Relaxed structures: P-3m1 BaMg2P2(0001) on C2/c CaGa4O7(20-1)

4 cells of BaMg2P2(0001) on 1 of CaGa4O7(20-1), with [11-20] along [112]; the film is strained by +4.8% and −1.1% in the plane and −0.8% along its normal. The learned potential PET-MAD placed the film on the substrate, for up to three pairs of terminations. DFT then relaxed up to 6 Å on each side of the interface, with the rest of the substrate held and the rest of the film rigid, and the same atoms of each slab alone.

The interface (12 Ba, 8 Ca, 32 Ga, 24 Mg, 56 O and 24 P atoms), relaxed in r2SCAN+rVV10:
156
Lattice="8.7373 0 0 3.9803 7.7781 0 0 0 56" pbc="T T F"
O 6.101 6.175 7.466
Ga 5.01 7.259 8.395
Ga 7.327 5.466 8.489
O 1.759 1.065 8.793
O 3.518 6.624 9.048
O 8.73 6.382 9.151
Ca 4.213 1.067 9.306
O 7.612 4.022 9.518
O 4.654 3.27 9.814
O 6.398 1.181 9.881
Ga 11.44 7.605 10.333
Ga 6.324 2.954 10.384
Ga 9.122 5.041 10.441
Ga 1.407 1.774 10.483
O 10.174 3.579 10.687
O 3.013 1.187 11.184
O 8.843 0.708 11.332
Ca 3.535 4.3 11.405
O 10.704 6.246 11.383
O 8.194 5.685 11.944
O 6.593 3.268 12.18
O 5.104 5.804 12.346
Ga 6.691 4.994 12.788
Ga 9.568 6.567 12.833
Ga 4.606 7.477 12.817
Ga 3.527 1.27 12.906
O 5.104 0.454 13.302
O 3.704 3.01 13.45
O 2.007 0.548 13.734
Ca 6.734 1.923 13.999
O 11.938 7.701 13.999
O 10.111 5.505 14.264
O 7.184 5.096 14.547
O 8.788 2.699 14.741
Ga 1.27 1.45 15.197
Ga 3.963 3.342 15.227
Ga 8.817 4.474 15.157
Ga 11.509 6.366 15.186
O 3.992 5.117 15.643
O 5.595 2.72 15.837
O 2.668 2.311 16.12
O 0.842 0.115 16.385
Ca 6.045 5.893 16.385
O 10.772 7.268 16.65
O 9.075 4.848 16.933
O 7.672 7.367 17.126
Ga 9.265 6.585 17.543
Ga 8.195 0.341 17.572
Ga 3.135 1.245 17.583
Ga 6.046 2.779 17.613
O 7.639 1.997 18.029
O 6.236 4.516 18.222
O 4.538 2.096 18.506
O 1.751 1.471 18.77
Ca 9.265 3.471 18.77
O 3.905 7.053 19.035
O 9.715 6.644 19.319
O 2.582 4.247 19.512
Ga 11.348 6.022 19.928
Ga 1.322 0.136 19.958
Ga 3.802 2.998 19.969
Ga 6.494 4.89 19.998
O 6.523 6.665 20.415
O 8.127 4.268 20.608
O 5.199 3.859 20.891
O 3.373 1.663 21.156
Ca 8.576 7.441 21.156
O 0.583 1.072 21.373
O 11.608 6.404 21.683
O 6.197 1.198 21.809
Ga 7.772 0.387 22.179
Ga 1.975 1.895 22.325
Ga 5.682 2.833 22.372
Ga 8.608 4.353 22.374
O 10.2 3.56 22.771
O 8.836 6.077 22.983
O 7.085 3.704 23.275
Ca 3.045 5.06 23.589
O 4.382 3.062 23.65
O 2.417 0.87 23.835
O 8.213 0.454 23.921
O 5.106 5.834 24.279
Ga 5.035 7.614 24.612
Ga 3.854 1.682 24.741
Ga 6.398 4.665 24.727
Ga 9.146 6.433 24.772
O 5.136 0.463 25.121
O 10.735 5.878 25.463
O 7.729 5.601 25.65
Ca 7.193 1.185 25.786
O 6.395 3.419 26.14
O 0.735 0.414 26.33
O 3.365 2.382 26.357
O 9.439 3.322 26.563
Ga 1.707 1.889 27.127
Ga 7.879 4.247 27.062
Mg 10.686 4.876 27.15
Mg 4.935 3.062 27.452
Mg 4.211 7.303 28.043
Mg 8.317 7.62 28.182
P 6.468 1.116 28.655
P 3.93 4.945 28.791
P 8.497 5.231 28.96
P 2.138 0.925 29.127
Ba 8.6 2.475 30.786
Ba 10.637 6.342 30.905
Ba 4.262 2.459 30.96
Ba 6.178 6.205 30.966
P 2.002 3.723 32.986
P 6.371 3.723 32.986
P 3.993 7.612 32.986
P 8.361 7.612 32.986
Mg 2.151 1.142 33.742
Mg 6.519 1.142 33.742
Mg 4.141 5.031 33.742
Mg 8.509 5.031 33.742
Mg 1.985 3.712 35.589
Mg 6.354 3.712 35.589
Mg 3.975 7.601 35.589
Mg 8.344 7.601 35.589
P 2.133 1.132 36.345
P 6.502 1.132 36.345
P 4.123 5.021 36.345
P 8.492 5.021 36.345
Ba 4.252 2.428 38.425
Ba 8.621 2.428 38.425
Ba 6.242 6.317 38.425
Ba 10.611 6.317 38.425
P 2.002 3.723 40.505
P 6.371 3.723 40.505
P 3.993 7.612 40.505
P 8.361 7.612 40.505
Mg 2.151 1.142 41.261
Mg 6.519 1.142 41.261
Mg 4.141 5.031 41.261
Mg 8.509 5.031 41.261
Mg 1.985 3.712 43.108
Mg 6.354 3.712 43.108
Mg 3.975 7.601 43.108
Mg 8.344 7.601 43.108
P 2.133 1.132 43.864
P 6.502 1.132 43.864
P 4.123 5.021 43.864
P 8.492 5.021 43.864
Ba 4.266 2.438 45.923
Ba 8.634 2.438 45.923
Ba 6.256 6.327 45.923
Ba 10.624 6.327 45.923
P 2.013 3.733 48.075
P 6.381 3.733 48.075
P 4.003 7.622 48.075
P 8.371 7.622 48.075
Mg 2.162 1.156 48.605
Mg 6.53 1.156 48.605
Mg 4.152 5.045 48.605
Mg 8.52 5.045 48.605

The strained slab of P-3m1 BaMg2P2(0001) alone (12 Ba, 24 Mg and 24 P atoms), relaxed in r2SCAN+rVV10:
60
Lattice="8.7373 0 0 3.9803 7.7781 0 0 0 33.6" pbc="T T F"
Mg 2.017 3.724 6.619
Mg 6.386 3.724 6.619
Mg 4.007 7.612 6.619
Mg 8.376 7.612 6.619
P 2.169 1.141 7.149
P 6.538 1.141 7.149
P 4.16 5.03 7.149
P 8.528 5.03 7.149
Ba 4.284 2.433 9.302
Ba 8.653 2.433 9.302
Ba 6.274 6.322 9.302
Ba 10.643 6.322 9.302
P 2.051 3.737 11.361
P 6.42 3.737 11.361
P 4.042 7.626 11.361
P 8.41 7.626 11.361
Mg 2.199 1.156 12.117
Mg 6.568 1.156 12.117
Mg 4.189 5.045 12.117
Mg 8.558 5.045 12.117
Mg 2.034 3.726 13.964
Mg 6.402 3.726 13.964
Mg 4.024 7.615 13.964
Mg 8.393 7.615 13.964
P 2.182 1.145 14.72
P 6.551 1.145 14.72
P 4.172 5.034 14.72
P 8.541 5.034 14.72
Ba 4.301 2.441 16.8
Ba 8.669 2.441 16.8
Ba 6.291 6.33 16.8
Ba 10.66 6.33 16.8
P 2.051 3.737 18.88
P 6.42 3.737 18.88
P 4.042 7.626 18.88
P 8.41 7.626 18.88
Mg 2.199 1.156 19.636
Mg 6.568 1.156 19.636
Mg 4.189 5.045 19.636
Mg 8.558 5.045 19.636
Mg 2.034 3.726 21.483
Mg 6.402 3.726 21.483
Mg 4.024 7.615 21.483
Mg 8.393 7.615 21.483
P 2.182 1.145 22.239
P 6.551 1.145 22.239
P 4.172 5.034 22.239
P 8.541 5.034 22.239
Ba 4.314 2.452 24.298
Ba 8.683 2.452 24.298
Ba 6.305 6.341 24.298
Ba 10.673 6.341 24.298
P 2.061 3.747 26.451
P 6.43 3.747 26.451
P 4.051 7.636 26.451
P 8.42 7.636 26.451
Mg 2.21 1.17 26.981
Mg 6.579 1.17 26.981
Mg 4.2 5.059 26.981
Mg 8.569 5.059 26.981
